Relaxed surfaces of Sc2O3 (Pna21)

Miller indices refer to the conventional cell with roughly a = 5.4 Å, b = 9.3 Å, c = 9.8 Å. A slab's termination, or an adsorbate's site, needn't be the most stable one. Unless it was free, the lattice is the bulk crystal's, which may come from another functional.

A (112) slab (96 O and 64 Sc atoms), relaxed in r2SCAN with the first 72 atoms held:
160
Lattice="10.6499 0 0 -5.164 13.6196 0 0 0 29.3599" pbc="T T F"
O 5.653 0.661 11.717
O 6.457 3.516 11.902
Sc 5.845 5.591 11.874
O 1.399 3.409 12.016
O 3.765 10.198 12.038
Sc -2.508 8.344 12.098
O -1.293 10.091 12.152
Sc 3.344 8.132 12.324
Sc 5.622 10.888 12.301
Sc 1.972 1.395 12.363
O 3.06 12.936 12.555
Sc -0.458 3.717 12.688
O 7.418 6.537 12.713
O 2.222 6.485 12.768
O -2.209 13.168 12.769
Sc 2.954 4.611 12.92
O 1.257 9.176 13.071
O 6.641 9.393 13.054
O 3.769 2.285 13.158
Sc 2.21 11.178 13.179
Sc 9.727 0.376 13.334
O 8.982 2.303 13.353
Sc 0.449 7.23 13.403
Sc 4.929 0.164 13.56
O 4.808 5.158 13.588
Sc 7.113 2.812 13.652
O 0.356 11.88 13.681
O -0.492 5.354 13.841
O 5.656 12.145 13.861
O -1.348 8.08 14.24
O 4.089 8.276 14.246
Sc -0.681 10.198 14.225
O 1.164 1.189 14.327
O 6.43 1.186 14.545
Sc -2.332 6.205 14.496
O 2.104 4.102 14.714
Sc 5.958 8.608 14.734
Sc -3.154 12.854 14.668
O 7.373 4.331 14.933
O -2.254 11.096 15.114
O 2.942 11.148 15.059
O 3.714 0.331 15.299
Sc 3.102 2.406 15.272
O 9.306 0.224 15.414
O 1.022 7.013 15.436
Sc 5.399 5.159 15.496
O 6.614 6.906 15.55
Sc 0.601 4.947 15.722
Sc 2.879 7.703 15.699
Sc 4.715 11.829 15.761
O 0.317 9.751 15.953
Sc 7.449 0.532 16.085
O 4.675 3.352 16.111
O -0.521 3.3 16.166
O 5.698 9.983 16.167
Sc 0.211 1.426 16.318
O -1.486 5.991 16.469
O 3.898 6.208 16.452
Sc -0.533 7.993 16.577
O -4.138 12.719 16.556
Sc 1.82 10.811 16.731
Sc 8.356 4.045 16.801
O 1.075 12.738 16.751
O 2.065 1.973 16.986
Sc -2.978 10.599 16.958
O -2.387 8.695 17.079
Sc -0.794 13.247 17.05
O 7.415 2.169 17.239
O 2.913 8.96 17.258
O 6.559 4.895 17.638
O 1.346 5.091 17.643
Sc 7.226 7.013 17.623
O 3.88 0.988 7.52
O -3.139 9.967 7.832
Sc 5.633 1.284 8.008
O -0.988 6.932 8.442
O 2.805 4.607 8.535
Sc -1.861 8.697 8.591
O -4.322 13.067 8.59
O 4.301 6.706 8.691
O 1.243 13.276 8.692
Sc 2.43 0.646 8.823
Sc 6.34 11.091 8.861
O 0.808 2.056 9.061
Sc 4.711 4.728 9.115
Sc 0.069 11.749 9.11
O 5.684 2.827 9.236
Sc 2.336 6.586 9.161
O -0.336 9.807 9.226
O 4.901 9.684 9.274
Sc 5.648 7.835 9.631
Sc 10.167 0.597 9.738
O -1.559 12.599 9.666
Sc 1.764 3.57 9.916
O 6.546 5.353 9.891
O 3.855 12.369 9.899
O 8.276 1.519 10.025
O 1.009 5.525 10.116
Sc 3.273 10.476 10.092
Sc 7.554 3.451 10.247
Sc -0.878 6.09 10.164
O -3.027 8.183 10.154
O 2.255 8.472 10.312
O 2.979 1.759 10.484
O 1.33 11.299 10.714
Sc 2.195 13.434 10.733
O -3.799 11.24 10.828
O -1.422 4.271 10.99
O 3.995 4.43 10.999
Sc 0.459 9.297 11.068
Sc 4.715 2.385 11.295
O 4.92 7.37 11.386
Sc -2.022 11.782 11.408
O -0.548 7.554 11.531
O 0.212 0.651 11.632
O 3.847 11.63 17.653
Sc 5.513 3.002 17.885
O -1.465 11.617 17.919
O 9.981 0.933 18.075
Sc 4.79 9.647 18.098
Sc 3.162 5.537 18.161
O 4.684 1.176 18.297
O 0.218 7.981 18.397
O 5.593 7.791 18.478
O 6.485 10.741 18.727
Sc -4.736 12.839 18.738
O 8.889 3.741 18.876
O 3.892 3.837 18.938
O 1.32 10.718 18.908
Sc 8.437 1.693 19.021
Sc 2.581 2.048 18.957
Sc 0.144 4.392 19.133
Sc 1.996 8.754 19.282
O 8.158 6.542 19.357
O 2.053 0.171 19.456
Sc -0.552 11.015 19.576
Sc 3.127 11.82 19.596
O 7.388 0.126 19.673
Sc 7.245 4.804 19.704
O 3.002 6.853 19.691
O 6.479 2.804 19.819
O 3.724 9.719 19.792
O 1.204 3.035 19.857
Sc -0.825 7.656 20.037
Sc 5.565 0.886 20.117
O -1.673 9.508 20.232
O 4.758 12.538 20.229
Sc 5.082 7.414 20.382
O 0.042 5.759 20.56
O -0.476 12.744 20.589
O 5.643 5.441 20.683
Sc -3.561 10.165 20.67
O 3.917 1.817 20.999
Sc 4.251 3.922 20.987
O 0.994 8.228 20.978
Sc -2.276 13.422 21.184
Sc 1.75 6.372 21.276
O 6.12 8.626 21.355
O -3.045 11.77 21.64
O 3.016 5.018 21.91
